Relaxed structures from a DFT study of gaseous HfCl(OH); name: chloro(hydroxo)hafnium

They can include metastable forms and fragments. An ion may have rearranged or come apart. Learned potentials proposed many of the starting structures.

The neutral form of HfCl(OH) (1 Cl, 1 H, 1 Hf and 1 O atoms, singlet), relaxed in ωB97X-D3(BJ):
4
pbc="F F F"
Hf -0.32 0.44 -0.464
Cl -2.41 1.496 -0.356
O 1.09 -0.672 0.155
H 1.639 -1.263 0.665

The cation of HfCl(OH) (1 Cl, 1 H, 1 Hf and 1 O atoms, charge +1, doublet), relaxed in ωB97X-D3(BJ):
4
pbc="F F F"
Hf -0.122 0.666 -0.874
Cl -2.107 0.992 0.141
O 0.948 -0.518 0.039
H 1.281 -1.139 0.694

The anion of HfCl(OH) (1 Cl, 1 H, 1 Hf and 1 O atoms, charge -1, doublet), relaxed in ωB97X-D3(BJ):
4
pbc="F F F"
Hf -0.475 0.344 -0.141
Cl -2.442 1.732 -0.614
O 1.085 -0.767 0.266
H 1.831 -1.31 0.489
